Relaxed structures from a DFT study of these cases:
- HfI4 adsorbed on a full inhibitor layer of pyridine (bound by pyridine → C5H4N* + ½ H2; 4.7 per nm²) on bare Cu(111)
- the reaction HfI4 → HfI3* + I* at a full inhibitor layer of pyridine (bound by pyridine → C5H4N* + ½ H2; 4.7 per nm²) on bare Cu(111)
- the reaction [C5H4N]* + HfI4 → I* + [C5H4N]HfI3* at a full inhibitor layer of pyridine (bound by pyridine → C5H4N* + ½ H2; 4.7 per nm²) on bare Cu(111)
- HfI4 adsorbed on a full inhibitor layer of pyridine (bound by pyridine → C5H4N* + ½ H2; 4.7 per nm²), less one molecule per cell, on bare Cu(111)
- the reaction [C5H4N]* + HfI4 → I* + [C5H4N]HfI3* at a full inhibitor layer of pyridine (bound by pyridine → C5H4N* + ½ H2; 4.7 per nm²), less one molecule per cell, on bare Cu(111)

They can include metastable forms and reference structures, such as a clean host or a free molecule. Learned potentials proposed many of the starting structures, and made any amorphous part.

A slab (C35Cu108H28HfI4N7), relaxed in r2SCAN+rVV10 with the first 54 atoms held:
183
Lattice="13.0813 0 0 -6.5407 11.3288 0 0 0 30" pbc="T T F"
Cu 2.907 0 6
Cu 7.267 0 6
Cu 11.628 0 6
Cu 0.727 1.259 6
Cu 5.087 1.259 6
Cu 9.448 1.259 6
Cu -1.454 2.518 6
Cu 2.907 2.518 6
Cu 7.267 2.518 6
Cu 0.727 3.776 6
Cu 5.087 3.776 6
Cu 9.448 3.776 6
Cu -1.454 5.035 6
Cu 2.907 5.035 6
Cu 7.267 5.035 6
Cu -3.634 6.294 6
Cu 0.727 6.294 6
Cu 5.087 6.294 6
Cu -1.454 7.553 6
Cu 2.907 7.553 6
Cu 7.267 7.553 6
Cu -3.634 8.811 6
Cu 0.727 8.811 6
Cu 5.087 8.811 6
Cu -5.814 10.07 6
Cu -1.453 10.07 6
Cu 2.907 10.07 6
Cu 1.454 0 8.056
Cu 5.814 0 8.056
Cu 10.174 0 8.056
Cu -0.727 1.259 8.056
Cu 3.634 1.259 8.056
Cu 7.994 1.259 8.056
Cu 1.454 2.518 8.056
Cu 5.814 2.518 8.056
Cu 10.174 2.518 8.056
Cu -0.727 3.776 8.056
Cu 3.634 3.776 8.056
Cu 7.994 3.776 8.056
Cu -2.907 5.035 8.056
Cu 1.454 5.035 8.056
Cu 5.814 5.035 8.056
Cu -0.727 6.294 8.056
Cu 3.634 6.294 8.056
Cu 7.994 6.294 8.056
Cu -2.907 7.553 8.056
Cu 1.454 7.553 8.056
Cu 5.814 7.553 8.056
Cu -5.087 8.811 8.056
Cu -0.727 8.811 8.056
Cu 3.634 8.811 8.056
Cu -2.907 10.07 8.056
Cu 1.454 10.07 8.056
Cu 5.814 10.07 8.056
Cu 0.001 0.021 10.101
Cu 8.707 0.01 10.139
Cu 2.174 1.249 10.052
Cu 6.544 1.24 10.054
Cu 10.898 1.243 10.14
Cu 8.741 2.5 10.107
Cu 2.184 3.763 10.138
Cu 6.521 3.775 10.132
Cu 10.899 3.774 10.055
Cu 0.003 5.011 10.105
Cu 4.359 5 10.092
Cu 8.714 5.012 10.137
Cu -2.211 6.307 10.108
Cu 2.159 6.279 10.075
Cu 6.519 6.266 10.15
Cu 8.7 7.529 10.051
Cu -0.013 7.56 10.099
Cu 4.377 7.554 10.097
Cu -2.174 8.787 10.13
Cu 2.161 8.81 10.076
Cu 6.53 8.791 10.136
Cu -4.393 10.052 10.075
Cu 4.384 10.061 10.105
Cu -2.166 11.31 10.093
Cu -0.005 2.515 10.162
Cu 4.364 2.491 10.153
Cu -0.016 10.051 10.153
Cu 7.293 2.48 12.043
Cu 2.89 7.567 12.041
Cu -3.645 11.274 12.037
Cu 2.927 2.406 12.144
Cu -1.48 5.072 12.057
Cu 2.888 5.099 12.13
Cu 0.696 6.314 12.108
Cu -3.692 8.803 12.061
Cu -5.807 10.102 12.136
Cu 2.936 10.05 12.071
Cu 7.232 0.001 12.205
Cu 11.688 0.04 12.165
Cu 9.405 1.146 12.227
Cu 5.152 1.213 12.161
Cu 0.791 1.274 12.201
Cu -1.46 2.591 12.162
Cu 5.081 3.662 12.24
Cu 9.512 3.775 12.171
Cu 0.701 3.887 12.233
Cu 7.256 4.906 12.205
Cu 5.028 6.259 12.161
Cu 9.418 6.342 12.165
Cu -1.474 7.496 12.241
Cu 7.277 7.541 12.159
Cu 5.076 8.729 12.214
Cu 0.811 8.845 12.18
Cu -1.563 9.963 12.2
C 1.803 2.104 13.83
C 10.426 2.923 13.83
C 4.047 5.521 13.797
C 8.072 6.811 13.833
C 6.045 0.362 13.851
C 5.622 10.703 13.931
C -0.629 7.507 14.007
N 9.761 1.754 14.092
N 1.198 3.31 14.08
N 4.595 4.297 14.088
N 7.695 5.51 14.053
N 0.486 8.295 14.059
N 5.492 9.349 14.067
N -1.34 10.635 14.069
H 3.118 7.262 14.633
H 2.732 0.397 14.745
H -1.611 4.562 14.72
H 7.172 1.904 14.812
H -4.323 8.611 14.776
C 2.258 1.355 14.929
C 10.914 3.657 14.922
C 3.563 6.3 14.862
C 8.49 7.571 14.939
C 6.51 1.063 14.975
H -0.573 1.208 14.994
C 12.407 0.133 15.084
H 1.958 9.244 15.14
H -2.044 6.435 15.218
C -1.13 7.015 15.225
C 1.089 8.594 15.215
C 9.588 1.316 15.336
C 1.044 3.769 15.322
C 4.674 3.866 15.349
H 7.485 3.917 15.339
C 7.765 4.962 15.266
H 5.57 7.67 15.259
C 5.632 8.751 15.255
C -1.74 10.298 15.293
H 9.089 0.357 15.442
H 0.59 4.75 15.42
H -2.417 9.453 15.361
H 5.076 2.872 15.489
C 2.078 1.814 16.225
C 10.693 3.234 16.226
C 3.68 5.873 16.175
C 8.536 7.012 16.208
C 6.133 0.694 16.259
C 5.963 10.853 16.326
C 10.016 2.039 16.443
C 1.454 3.04 16.43
C 4.256 4.632 16.426
C 8.178 5.68 16.378
C -0.505 7.308 16.429
C 0.635 8.109 16.429
C 5.857 9.47 16.417
C -1.289 10.961 16.427
H 3.324 6.496 16.99
H 2.424 1.223 17.067
H 6.515 1.236 17.12
H -2.026 3.823 17.063
H -4.221 7.61 17.055
H 12.682 0.122 17.216
H 8.22 5.2 17.348
H 1.143 8.377 17.348
H 9.844 1.656 17.442
H 1.309 3.444 17.425
H 4.356 4.245 17.433
H -0.912 6.931 17.363
H 5.96 8.95 17.362
H -1.618 10.639 17.409
I -4.362 10.022 19.274
I 5.946 6.64 19.615
I -2.82 5.966 19.88
Hf 8.267 7.664 20.485
I 8.164 8.013 23.129

A slab (C35Cu108H28HfI4N7), relaxed in r2SCAN+rVV10 with the first 54 atoms held:
183
Lattice="13.0813 0 0 -6.5407 11.3288 0 0 0 30" pbc="T T F"
Cu 2.907 0 6
Cu 7.267 0 6
Cu 11.628 0 6
Cu 0.727 1.259 6
Cu 5.087 1.259 6
Cu 9.448 1.259 6
Cu -1.454 2.518 6
Cu 2.907 2.518 6
Cu 7.267 2.518 6
Cu 0.727 3.776 6
Cu 5.087 3.776 6
Cu 9.448 3.776 6
Cu -1.454 5.035 6
Cu 2.907 5.035 6
Cu 7.267 5.035 6
Cu -3.634 6.294 6
Cu 0.727 6.294 6
Cu 5.087 6.294 6
Cu -1.454 7.553 6
Cu 2.907 7.553 6
Cu 7.267 7.553 6
Cu -3.634 8.811 6
Cu 0.727 8.811 6
Cu 5.087 8.811 6
Cu -5.814 10.07 6
Cu -1.453 10.07 6
Cu 2.907 10.07 6
Cu 1.454 0 8.056
Cu 5.814 0 8.056
Cu 10.174 0 8.056
Cu -0.727 1.259 8.056
Cu 3.634 1.259 8.056
Cu 7.994 1.259 8.056
Cu 1.454 2.518 8.056
Cu 5.814 2.518 8.056
Cu 10.174 2.518 8.056
Cu -0.727 3.776 8.056
Cu 3.634 3.776 8.056
Cu 7.994 3.776 8.056
Cu -2.907 5.035 8.056
Cu 1.454 5.035 8.056
Cu 5.814 5.035 8.056
Cu -0.727 6.294 8.056
Cu 3.634 6.294 8.056
Cu 7.994 6.294 8.056
Cu -2.907 7.553 8.056
Cu 1.454 7.553 8.056
Cu 5.814 7.553 8.056
Cu -5.087 8.811 8.056
Cu -0.727 8.811 8.056
Cu 3.634 8.811 8.056
Cu -2.907 10.07 8.056
Cu 1.454 10.07 8.056
Cu 5.814 10.07 8.056
Cu -0.002 0.007 10.1
Cu 8.713 0.03 10.141
Cu 2.188 1.262 10.108
Cu 6.55 1.267 10.066
Cu 0.011 2.48 10.098
Cu 8.747 2.516 10.097
Cu 2.191 3.746 10.134
Cu 6.519 3.767 10.089
Cu 10.897 3.759 10.105
Cu -0.006 5.021 10.09
Cu 4.338 5.004 10.084
Cu 8.741 5.046 10.095
Cu -2.183 6.288 10.132
Cu 2.132 6.256 10.101
Cu 6.513 6.276 10.074
Cu 4.336 7.548 10.077
Cu 8.689 7.528 10.1
Cu -0.003 7.564 10.11
Cu 2.157 8.827 10.074
Cu 6.504 8.794 10.102
Cu -4.36 10.011 10.082
Cu -0.019 10.08 10.14
Cu 4.367 10.072 10.093
Cu -2.186 11.316 10.128
Cu 10.906 1.236 10.152
Cu 4.359 2.512 10.168
Cu -2.173 8.795 10.183
Cu 2.845 7.528 12.033
Cu 5.181 1.293 12.128
Cu -1.422 2.487 12.11
Cu 7.324 2.59 12.073
Cu 0.762 3.757 12.081
Cu -1.465 4.988 12.134
Cu 7.274 5.06 12.052
Cu 5.005 6.271 12.068
Cu 7.093 7.517 12.108
Cu 0.789 8.91 12.141
Cu 7.219 10.014 12.065
Cu 2.892 10.107 12.074
Cu -3.7 11.207 12.08
Cu 7.269 0.093 12.193
Cu 0.786 1.195 12.216
Cu 9.484 1.251 12.231
Cu 2.996 2.514 12.249
Cu 5.175 3.804 12.231
Cu 9.432 3.879 12.175
Cu 2.845 5.063 12.17
Cu -3.603 6.334 12.224
Cu 0.658 6.267 12.199
Cu -3.662 8.706 12.217
Cu 4.95 8.741 12.163
Cu -1.531 9.991 12.238
Cu 5.145 11.315 12.234
Cu -1.383 7.475 12.25
C 2.215 0.501 13.827
C 6.056 0.493 13.808
C -0.095 7.201 13.918
C -4.127 7.549 13.868
C 9.207 3.339 14.013
C 3.532 5.067 13.973
N 7.598 7.413 13.99
N 0.663 8.338 14.017
N 4.539 9.35 14.022
N 2.808 1.701 14.1
N 9.427 1.938 14.072
N 4.793 4.549 14.078
C 5.091 10.595 14.055
N -1.244 10.72 14.083
I -0.299 3.21 14.335
H 6.972 2.236 14.651
H -5.233 10.078 14.68
C 6.402 1.343 14.869
C -4.776 11.038 14.893
H -2.326 7.724 14.983
H 3.675 7.753 14.99
C 8.827 4.002 15.147
H 8.555 5.049 15.061
C 2.891 5.492 15.147
H -1.131 5.723 15.09
H 1.878 5.864 15.081
C -0.486 6.591 15.124
C -3.394 7.63 15.055
C 4.139 8.721 15.135
H 1.595 9.777 15.147
H 9.354 0.222 15.153
C 9.32 1.305 15.211
H 6.443 4.128 15.237
H 5.926 7.188 15.156
C 6.997 7.33 15.175
C 1.036 8.849 15.188
C 5.429 4.508 15.258
C -1.62 10.445 15.33
C 5.337 11.153 15.316
H 12.335 0.801 15.381
C 2.946 2.111 15.361
H 3.433 3.059 15.513
H -2.248 9.578 15.464
C 1.888 0.146 16.202
C 6.025 1.05 16.171
C -4.006 7.583 16.299
C 2.489 1.372 16.441
C 4.838 4.942 16.434
C 3.532 5.423 16.377
C -0.083 7.1 16.354
C 7.699 7.419 16.368
C 0.702 8.246 16.392
C 4.327 9.264 16.394
C -1.257 11.233 16.411
C 9.073 1.907 16.466
C 8.694 3.377 16.458
C 4.974 10.492 16.481
H 6.292 1.717 16.983
H 7.78 3.669 16.997
H -5.02 10.865 17.021
H 8.563 1.224 17.146
H -3.414 7.647 17.205
H 3.019 5.743 17.279
H -0.393 6.608 17.27
H 7.181 7.344 17.316
H 1.025 8.688 17.327
H 3.992 8.728 17.274
H 2.622 1.755 17.444
H 5.389 4.891 17.366
H 5.159 10.949 17.448
H -1.583 10.963 17.407
Hf 10.161 3.079 18.073
I -0.217 3.382 18.078
I 9.304 5.359 19.37
I 9.566 1.198 19.973

A slab (C35Cu108H28HfI4N7), relaxed in r2SCAN+rVV10 with the first 54 atoms held:
183
Lattice="13.0813 0 0 -6.5407 11.3288 0 0 0 30" pbc="T T F"
Cu 2.907 0 6
Cu 7.267 0 6
Cu 11.628 0 6
Cu 0.727 1.259 6
Cu 5.087 1.259 6
Cu 9.448 1.259 6
Cu -1.454 2.518 6
Cu 2.907 2.518 6
Cu 7.267 2.518 6
Cu 0.727 3.776 6
Cu 5.087 3.776 6
Cu 9.448 3.776 6
Cu -1.454 5.035 6
Cu 2.907 5.035 6
Cu 7.267 5.035 6
Cu -3.634 6.294 6
Cu 0.727 6.294 6
Cu 5.087 6.294 6
Cu -1.454 7.553 6
Cu 2.907 7.553 6
Cu 7.267 7.553 6
Cu -3.634 8.811 6
Cu 0.727 8.811 6
Cu 5.087 8.811 6
Cu -5.814 10.07 6
Cu -1.453 10.07 6
Cu 2.907 10.07 6
Cu 1.454 0 8.056
Cu 5.814 0 8.056
Cu 10.174 0 8.056
Cu -0.727 1.259 8.056
Cu 3.634 1.259 8.056
Cu 7.994 1.259 8.056
Cu 1.454 2.518 8.056
Cu 5.814 2.518 8.056
Cu 10.174 2.518 8.056
Cu -0.727 3.776 8.056
Cu 3.634 3.776 8.056
Cu 7.994 3.776 8.056
Cu -2.907 5.035 8.056
Cu 1.454 5.035 8.056
Cu 5.814 5.035 8.056
Cu -0.727 6.294 8.056
Cu 3.634 6.294 8.056
Cu 7.994 6.294 8.056
Cu -2.907 7.553 8.056
Cu 1.454 7.553 8.056
Cu 5.814 7.553 8.056
Cu -5.087 8.811 8.056
Cu -0.727 8.811 8.056
Cu 3.634 8.811 8.056
Cu -2.907 10.07 8.056
Cu 1.454 10.07 8.056
Cu 5.814 10.07 8.056
Cu 2.16 8.799 10.039
Cu 8.691 0.015 10.103
Cu 2.209 1.245 10.09
Cu 10.905 1.239 10.107
Cu 6.542 1.279 10.112
Cu 0.008 2.513 10.069
Cu 8.725 2.499 10.093
Cu 6.517 3.754 10.104
Cu 10.883 3.764 10.092
Cu 0.001 5.038 10.121
Cu 4.352 4.997 10.102
Cu 8.721 5.04 10.076
Cu -2.184 6.266 10.09
Cu 2.144 6.257 10.116
Cu 6.494 6.296 10.114
Cu 0 7.547 10.108
Cu 8.673 7.541 10.09
Cu 4.351 7.555 10.117
Cu -2.207 8.795 10.109
Cu -0.027 10.07 10.109
Cu 4.377 10.053 10.08
Cu -6.519 11.316 10.058
Cu -2.188 11.31 10.135
Cu 4.363 2.489 10.192
Cu 2.19 3.762 10.155
Cu 6.524 8.809 10.166
Cu -4.375 10.031 10.183
Cu 0.746 1.264 12.033
Cu 7.244 5.066 12.041
Cu 2.841 7.557 12.046
Cu 2.9 10.07 12.003
Cu -1.432 2.491 12.079
Cu 0.742 3.778 12.134
Cu 9.422 3.826 12.13
Cu -1.484 5.012 12.13
Cu -3.621 6.295 12.123
Cu -1.434 7.486 12.093
Cu 0.767 8.89 12.081
Cu 5.152 11.32 12.11
Cu 7.264 0.065 12.172
Cu 5.173 1.215 12.214
Cu 9.523 1.159 12.151
Cu 2.914 2.537 12.214
Cu 7.365 2.596 12.205
Cu 5.168 3.699 12.23
Cu 2.885 5.068 12.213
Cu 4.97 6.266 12.179
Cu 7.114 7.529 12.187
Cu -3.682 8.691 12.24
Cu -1.532 9.914 12.15
Cu -3.66 11.251 12.185
Cu 0.653 6.276 12.314
Cu 4.955 8.747 12.255
Cu 7.214 10.105 12.253
C 6.061 0.203 13.846
C 8.73 3.013 13.808
C -3.965 7.298 13.847
C 4.076 5.39 13.859
N 1.169 8.422 13.948
C 5.874 10.584 13.855
C 2.672 0.568 13.998
N 9.347 1.738 13.994
N -1.125 10.341 14.02
N 2.655 1.928 14.083
N 4.898 4.325 14.116
C 0.633 7.174 14.084
N 7.764 7.36 14.058
N 5.155 9.454 14.137
I -0.886 3.623 14.356
H 0.199 1.02 14.718
H 2 10.122 14.74
H 7.852 4.665 14.787
H -2.079 6.868 14.783
H 2.917 6.935 14.768
C 12.735 0.111 14.919
H 6.946 1.841 14.868
C 8.375 3.724 14.926
C -3.143 6.998 14.947
C 6.409 0.916 14.996
C 3.578 6.106 14.958
C 1.594 9.148 14.987
H -4.031 10.077 15.122
H 9.871 0.203 15.214
C 9.478 1.214 15.178
H 2.424 3.637 15.216
C -1.388 9.857 15.227
C -3.991 11.16 15.18
C 2.494 2.556 15.254
H 6.157 7.163 15.323
C 7.237 7.159 15.267
H -1.882 8.896 15.262
C 5.233 4.002 15.365
C 0.425 6.73 15.399
C 4.777 9.178 15.385
H 5.877 3.148 15.483
H 4.208 8.273 15.523
H -0.036 5.769 15.572
C -3.681 6.835 16.216
C 5.81 11.151 16.219
C 6.096 0.446 16.266
C 8.555 3.25 16.279
C 3.915 5.768 16.262
C 1.481 8.697 16.289
C 2.456 0.471 16.407
C 9.098 1.841 16.397
C 2.412 1.858 16.449
C 8.023 6.923 16.386
C -1.072 10.547 16.388
C 4.774 4.7 16.473
C 0.845 7.478 16.491
C 5.088 9.993 16.463
H 7.722 3.53 16.931
H 12.602 0.498 17.03
H 6.349 1.029 17.146
H 8.654 1.132 17.099
H 3.512 6.333 17.096
H -3.038 6.615 17.064
H 1.842 9.305 17.11
H -4.162 11.222 17.322
H 2.295 2.397 17.38
H 7.564 6.768 17.354
H -1.321 10.124 17.353
H 5.076 4.394 17.467
H 0.686 7.097 17.494
H 4.751 9.736 17.46
Hf 10.17 3.155 17.86
I -0.407 4.223 18.106
I 10.445 0.954 19.512
I 8.682 4.689 19.579

A slab (C35Cu108H28N7), relaxed in r2SCAN+rVV10 with the first 54 atoms held:
178
Lattice="13.0813 0 0 -6.5407 11.3288 0 0 0 25" pbc="T T F"
Cu 2.907 0 6
Cu 7.267 0 6
Cu 11.628 0 6
Cu 0.727 1.259 6
Cu 5.087 1.259 6
Cu 9.448 1.259 6
Cu -1.454 2.518 6
Cu 2.907 2.518 6
Cu 7.267 2.518 6
Cu 0.727 3.776 6
Cu 5.087 3.776 6
Cu 9.448 3.776 6
Cu -1.454 5.035 6
Cu 2.907 5.035 6
Cu 7.267 5.035 6
Cu -3.634 6.294 6
Cu 0.727 6.294 6
Cu 5.087 6.294 6
Cu -1.454 7.553 6
Cu 2.907 7.553 6
Cu 7.267 7.553 6
Cu -3.634 8.811 6
Cu 0.727 8.811 6
Cu 5.087 8.811 6
Cu -5.814 10.07 6
Cu -1.453 10.07 6
Cu 2.907 10.07 6
Cu 1.454 0 8.056
Cu 5.814 0 8.056
Cu 10.174 0 8.056
Cu -0.727 1.259 8.056
Cu 3.634 1.259 8.056
Cu 7.994 1.259 8.056
Cu 1.454 2.518 8.056
Cu 5.814 2.518 8.056
Cu 10.174 2.518 8.056
Cu -0.727 3.776 8.056
Cu 3.634 3.776 8.056
Cu 7.994 3.776 8.056
Cu -2.907 5.035 8.056
Cu 1.454 5.035 8.056
Cu 5.814 5.035 8.056
Cu -0.727 6.294 8.056
Cu 3.634 6.294 8.056
Cu 7.994 6.294 8.056
Cu -2.907 7.553 8.056
Cu 1.454 7.553 8.056
Cu 5.814 7.553 8.056
Cu -5.087 8.811 8.056
Cu -0.727 8.811 8.056
Cu 3.634 8.811 8.056
Cu -2.907 10.07 8.056
Cu 1.454 10.07 8.056
Cu 5.814 10.07 8.056
Cu 8.699 0.021 10.115
Cu 2.206 1.242 10.1
Cu 10.897 1.237 10.104
Cu 6.533 1.252 10.065
Cu 0.002 2.5 10.064
Cu 8.744 2.51 10.087
Cu 2.201 3.759 10.13
Cu 6.52 3.766 10.08
Cu 10.883 3.77 10.079
Cu -0.007 5.027 10.066
Cu 4.354 5.002 10.1
Cu 8.732 5.041 10.104
Cu -2.191 6.288 10.087
Cu 2.149 6.252 10.095
Cu 6.497 6.297 10.115
Cu 8.676 7.541 10.095
Cu 0 7.555 10.105
Cu 4.351 7.557 10.106
Cu 2.145 8.808 10.07
Cu 4.367 10.059 10.092
Cu -6.521 11.312 10.058
Cu -2.187 11.301 10.149
Cu 4.361 2.494 10.187
Cu -2.194 8.805 10.151
Cu 6.52 8.811 10.166
Cu -4.377 10.036 10.183
Cu -0.021 10.054 10.156
Cu 7.334 2.546 12.04
Cu 7.268 5.036 12.049
Cu 2.833 7.547 12.033
Cu 2.875 10.072 12.042
Cu 11.679 0.031 12.11
Cu 0.723 1.288 12.054
Cu -1.423 2.543 12.077
Cu 0.712 3.752 12.08
Cu -1.473 4.994 12.093
Cu -1.415 7.477 12.12
Cu 7.276 0.052 12.165
Cu 5.173 1.232 12.179
Cu 9.501 1.193 12.178
Cu 2.916 2.551 12.212
Cu 5.195 3.716 12.224
Cu 9.447 3.837 12.18
Cu 2.885 5.048 12.204
Cu 0.654 6.198 12.162
Cu -3.605 6.318 12.17
Cu 4.963 6.276 12.165
Cu 7.107 7.515 12.178
Cu -3.678 8.722 12.228
Cu 0.763 8.85 12.205
Cu 4.94 8.752 12.237
Cu -1.522 9.942 12.248
Cu 7.189 10.116 12.242
Cu -3.679 11.266 12.196
C 6.143 0.365 13.826
C 4.009 5.36 13.856
C -3.974 7.468 13.852
C 5.808 10.626 13.858
C 2.637 0.592 14.006
C 9.406 3.177 13.988
C 0.368 6.857 13.963
N 9.58 1.825 14.052
N 2.662 1.953 14.091
N 4.989 4.427 14.096
N 7.75 7.399 14.052
N 0.816 8.143 14.087
N 5.098 9.481 14.112
N -1.095 10.551 14.115
H 7.141 2.05 14.671
H 0.069 1.078 14.759
H 2.709 6.78 14.79
H -2.076 7.36 14.843
C 12.639 0.14 14.945
C 6.568 1.162 14.898
H -0.258 5.112 15.049
C 3.478 6.043 14.964
C -3.149 7.372 14.986
H 9.056 4.943 15.146
C 0.129 6.122 15.138
H -4.123 10.112 15.138
H 9.747 0.105 15.16
C 9.631 1.181 15.218
H 2.494 3.671 15.215
C 9.23 3.877 15.189
C -4.064 11.193 15.193
C 2.514 2.589 15.259
C 5.46 4.224 15.328
H 6.148 7.135 15.31
C 7.225 7.233 15.265
C 1.109 8.669 15.28
C 4.685 9.18 15.343
H 1.479 9.691 15.273
H 6.285 3.535 15.423
H 4.093 8.281 15.442
C -1.345 10.204 15.372
H -1.892 9.283 15.517
C 6.288 0.816 16.213
C 5.726 11.127 16.235
C 3.909 5.776 16.256
C -3.688 7.263 16.261
C 2.388 0.51 16.416
C 9.52 1.843 16.43
C 9.299 3.217 16.408
C 4.936 4.859 16.444
C 0.409 6.67 16.381
C 8.012 7.187 16.409
C 5.001 9.961 16.446
C 2.39 1.9 16.454
C 0.934 7.96 16.459
C -0.946 10.971 16.458
H 6.618 1.45 17.029
H 12.518 0.453 17.063
H 3.46 6.294 17.098
H -3.034 7.208 17.126
H 9.179 3.769 17.337
H 0.241 6.094 17.286
H -4.253 11.262 17.331
H 9.58 1.286 17.357
H 2.295 2.447 17.384
H 5.335 4.637 17.426
H 7.545 7.076 17.38
H 1.181 8.42 17.408
H 4.665 9.665 17.433
H -1.187 10.646 17.463

A slab (C35Cu108H28N7), relaxed in r2SCAN+rVV10 with the first 54 atoms held:
178
Lattice="13.0813 0 0 -6.5407 11.3288 0 0 0 25" pbc="T T F"
Cu 2.907 0 6
Cu 7.267 0 6
Cu 11.628 0 6
Cu 0.727 1.259 6
Cu 5.087 1.259 6
Cu 9.448 1.259 6
Cu -1.454 2.518 6
Cu 2.907 2.518 6
Cu 7.267 2.518 6
Cu 0.727 3.776 6
Cu 5.087 3.776 6
Cu 9.448 3.776 6
Cu -1.454 5.035 6
Cu 2.907 5.035 6
Cu 7.267 5.035 6
Cu -3.634 6.294 6
Cu 0.727 6.294 6
Cu 5.087 6.294 6
Cu -1.454 7.553 6
Cu 2.907 7.553 6
Cu 7.267 7.553 6
Cu -3.634 8.811 6
Cu 0.727 8.811 6
Cu 5.087 8.811 6
Cu -5.814 10.07 6
Cu -1.453 10.07 6
Cu 2.907 10.07 6
Cu 1.454 0 8.056
Cu 5.814 0 8.056
Cu 10.174 0 8.056
Cu -0.727 1.259 8.056
Cu 3.634 1.259 8.056
Cu 7.994 1.259 8.056
Cu 1.454 2.518 8.056
Cu 5.814 2.518 8.056
Cu 10.174 2.518 8.056
Cu -0.727 3.776 8.056
Cu 3.634 3.776 8.056
Cu 7.994 3.776 8.056
Cu -2.907 5.035 8.056
Cu 1.454 5.035 8.056
Cu 5.814 5.035 8.056
Cu -0.727 6.294 8.056
Cu 3.634 6.294 8.056
Cu 7.994 6.294 8.056
Cu -2.907 7.553 8.056
Cu 1.454 7.553 8.056
Cu 5.814 7.553 8.056
Cu -5.087 8.811 8.056
Cu -0.727 8.811 8.056
Cu 3.634 8.811 8.056
Cu -2.907 10.07 8.056
Cu 1.454 10.07 8.056
Cu 5.814 10.07 8.056
Cu 2.177 1.244 10.048
Cu 8.705 7.528 10.046
Cu 0.005 0.009 10.092
Cu 8.71 0.016 10.134
Cu 10.9 1.231 10.127
Cu 6.548 1.255 10.054
Cu 0.003 2.512 10.129
Cu 4.356 2.49 10.148
Cu 8.743 2.506 10.11
Cu 2.17 3.758 10.144
Cu 6.517 3.784 10.138
Cu 10.878 3.774 10.073
Cu -0.004 5.01 10.122
Cu 4.347 5 10.091
Cu -2.213 6.299 10.112
Cu 2.139 6.276 10.087
Cu 4.369 7.545 10.087
Cu -0.001 7.559 10.098
Cu -2.16 8.789 10.135
Cu 2.167 8.812 10.066
Cu 6.537 8.788 10.129
Cu -4.388 10.05 10.072
Cu -0.009 10.065 10.145
Cu 4.389 10.053 10.097
Cu -2.159 11.312 10.094
Cu 8.7 5.013 10.159
Cu 6.511 6.27 10.159
Cu 7.294 2.517 12.049
Cu 2.874 7.563 12.034
Cu -3.629 11.272 12.035
Cu -1.454 2.55 12.087
Cu -1.517 5.031 12.081
Cu 2.837 5.089 12.121
Cu 7.305 7.549 12.15
Cu -3.663 8.812 12.056
Cu 0.824 8.896 12.149
Cu -5.793 10.091 12.145
Cu 2.956 10.055 12.06
Cu 7.266 0.045 12.191
Cu 11.705 0.018 12.167
Cu 0.793 1.249 12.163
Cu 5.163 1.216 12.156
Cu 9.47 1.161 12.206
Cu 2.913 2.401 12.15
Cu 5.05 3.66 12.222
Cu 9.469 3.788 12.217
Cu 7.184 4.951 12.243
Cu 0.644 6.301 12.183
Cu 4.988 6.256 12.164
Cu -3.657 6.354 12.183
Cu -1.449 7.499 12.219
Cu 5.084 8.703 12.18
Cu -1.534 9.971 12.22
Cu 0.658 3.846 12.258
C 6.086 0.413 13.846
C 1.843 2.076 13.828
C 4.035 5.538 13.794
C 8.248 6.758 13.824
C -0.295 7.286 13.869
C 5.667 10.615 13.905
C 9.781 3.102 14.015
N 4.465 4.26 14.045
N 0.609 8.305 14.021
N 5.509 9.261 14.037
N 9.67 1.743 14.089
N 1.053 3.163 14.11
N 7.504 5.641 14.108
N -1.227 10.633 14.089
H 2.913 0.425 14.694
H 3.13 7.276 14.67
H -3.785 8.419 14.676
H 7.14 2.034 14.785
C 2.291 1.289 14.905
H -1.454 5.837 14.934
C 3.483 6.269 14.863
C 8.725 7.525 14.903
H -0.525 1.103 14.987
C 6.533 1.152 14.958
C -0.736 6.639 15.038
C 12.449 0.029 15.068
H 9.581 0.018 15.2
C 9.924 3.807 15.218
H 9.98 4.887 15.186
H 5.55 7.572 15.212
C 1.078 8.664 15.215
C 5.63 8.652 15.218
H 1.794 9.482 15.217
C 9.678 1.097 15.256
C 4.348 3.719 15.261
C -1.562 10.272 15.325
H 4.673 2.691 15.358
C 0.687 3.446 15.362
C 7.251 5.283 15.366
H -2.156 9.369 15.417
H 0.047 4.31 15.489
H 6.68 4.373 15.501
C 3.407 5.73 16.136
C 6.199 0.772 16.25
C 1.942 1.599 16.21
C 8.456 7.162 16.214
C 3.85 4.426 16.342
C -0.268 7.016 16.288
C 5.972 10.742 16.309
C 1.11 2.689 16.446
C 9.933 3.145 16.439
C 0.666 8.046 16.385
C 5.843 9.361 16.39
C -1.145 10.981 16.443
C 9.807 1.76 16.465
C 7.698 6.02 16.455
H 2.303 0.988 17.031
H 2.989 6.31 16.951
H -4.262 7.769 17.037
H 6.56 1.347 17.097
H 12.672 0.009 17.202
H -0.623 6.51 17.181
H 3.788 3.951 17.313
H 1.057 8.374 17.34
H 5.919 8.83 17.332
H 9.814 1.202 17.393
H 0.796 2.961 17.447
H 10.026 3.706 17.364
H -1.426 10.645 17.434
H 7.462 5.691 17.46
